Relaxed crystal structures

Sn(SeO3)2 (P21/c), relaxed in PBE:
{"group": "P2_1/n", "cell": {"a": 4.925, "b": 8.723, "c": 7.041, "beta": 107.26}, "sites": [["Sn", "2a", 0, 0, 0], ["Se", "4e", 0.6581, 0.1559, 0.3009], ["O", "4e", 0.3273, 0.0735, 0.2479], ["O", "4e", 0.7281, 0.1566, 0.0731], ["O", "4e", 0.5774, 0.35, 0.2919]]}

SnC2O4 (C2/c), relaxed in PBE:
{"group": "C2/c", "cell": {"a": 10.489, "b": 6.378, "c": 8.712, "beta": 124.81}, "sites": [["Sn", "4e", 0, 0.561, 0.25], ["C", "8f", 0.2982, 0.282, 0.4615], ["O", "8f", 0.2437, 0.4203, 0.3373], ["O", "8f", 0.0725, 0.3112, 0.4694]]}

SnSO4 (C2221), relaxed in PBE:
{"group": "C222_1", "cell": {"a": 8.862, "b": 5.384, "c": 8.308}, "sites": [["Sn", "4b", 0, 0.0075, 0.25], ["S", "4a", 0.3458, 0, 0], ["O", "8c", 0.2542, 0.09, 0.1376], ["O", "8c", 0.4479, 0.21, 0.9472]]}

SnS2O7 (C2), relaxed in PBE:
{"group": "C2", "cell": {"a": 9.813, "b": 5.717, "c": 7.589, "beta": 123.47}, "sites": [["Sn", "2b", 0, 0.521, 0.5], ["S", "4c", 0.0276, 0.0329, 0.2118], ["O", "2a", 0, 0.1651, 0], ["O", "4c", 0.9625, 0.2174, 0.2828], ["O", "4c", 0.2045, 1.0011, 0.3557], ["O", "4c", 0.9328, 0.8187, 0.1473]]}

SnSO4 (C2), relaxed in PBE:
{"group": "C2", "cell": {"a": 8.245, "b": 5.517, "c": 5.155, "beta": 124.87}, "sites": [["Sn", "2b", 0, 0.471, 0.5], ["S", "2a", 0, 0.0261, 0], ["O", "4c", 0.9091, 0.183, 0.7086], ["O", "4c", 0.1609, 0.8723, 0.0387]]}

SnS2O7 (C2), relaxed in PBE:
{"group": "C2", "cell": {"a": 9.399, "b": 5.751, "c": 7.152, "beta": 113.47}, "sites": [["Sn", "2b", 0, 0.486, 0.5], ["S", "4c", 0.0927, 0.0028, 0.2199], ["O", "2a", 0, 0.1395, 0], ["O", "4c", 0.1169, 0.1993, 0.3627], ["O", "4c", 0.2393, 0.9204, 0.2167], ["O", "4c", 0.9896, 0.8212, 0.2343]]}

SnS2O7 (P21), relaxed in PBE:
{"group": "P2_1", "cell": {"a": 5.364, "b": 8.705, "c": 8.717, "beta": 106.71}, "sites": [["Sn", "2a", 0.2091, 0.25, 0.2176], ["S", "2a", 0.7679, 0.5018, 0.3523], ["S", "2a", 0.3999, 0.5776, 0.0389], ["O", "2a", 0.5563, 0.6196, 0.2255], ["O", "2a", 0.6168, 0.3626, 0.3636], ["O", "2a", 0.2805, 0.4238, 0.0396], ["O", "2a", -0.0232, 0.4724, 0.2775], ["O", "2a", 0.841, 0.5957, 0.4947], ["O", "2a", 0.5892, 0.5758, 0.9474], ["O", "2a", 0.2108, 0.7025, 0.0002]]}

SnS2O7 (P21), relaxed in PBE:
{"group": "P2_1", "cell": {"a": 6.933, "b": 7.159, "c": 7.371, "beta": 89.51}, "sites": [["Sn", "2a", 0.88, 0, 0.777], ["S", "2a", 0.3557, 0.1718, 0.8355], ["S", "2a", 0.0798, 0.4619, 0.7449], ["O", "2a", 0.2816, 0.3538, 0.702], ["O", "2a", 0.2221, 0.0188, 0.7895], ["O", "2a", 0.9303, 0.3173, 0.7736], ["O", "2a", 0.3417, 0.2385, 1.021], ["O", "2a", 0.5484, 0.1449, 0.7606], ["O", "2a", 0.1083, 0.5758, 0.9099], ["O", "2a", 0.0534, 0.5762, 0.5842]]}

SnS2O7 (Cc), relaxed in PBE:
{"group": "Cc", "cell": {"a": 7.419, "b": 16.838, "c": 7.507, "beta": 125.96}, "sites": [["Sn", "4a", 0, 0.1276, 0], ["S", "4a", 0.0224, 0.0884, 0.4733], ["S", "4a", 0.4586, 0.1402, 0.5891], ["O", "4a", 0.2483, 0.1448, 0.6128], ["O", "4a", 0.9057, 0.1092, 0.2378], ["O", "4a", 0.3585, 0.1196, 0.3591], ["O", "4a", 0.1055, 0.006, 0.5203], ["O", "4a", 0.9052, 0.1134, 0.5633], ["O", "4a", 0.6108, 0.0792, 0.7467], ["O", "4a", 0.551, 0.2202, 0.6565]]}

SnS2O7 (Cc), relaxed in PBE:
{"group": "Cc", "cell": {"a": 12.816, "b": 7.285, "c": 7.758, "beta": 98.55}, "sites": [["Sn", "4a", 0, 0.2191, 0], ["S", "4a", 0.1961, 0.201, 0.3568], ["S", "4a", -0.0089, 0.2654, 0.4611], ["O", "4a", 0.115, 0.3197, 0.474], ["O", "4a", 0.1611, 0.2662, 0.1762], ["O", "4a", 0.9507, 0.2284, 0.2755], ["O", "4a", 0.1764, 1.0088, 0.3855], ["O", "4a", 0.2971, 0.2782, 0.4315], ["O", "4a", -0.0152, 0.1002, 0.57], ["O", "4a", 0.9476, 0.4271, 0.534]]}
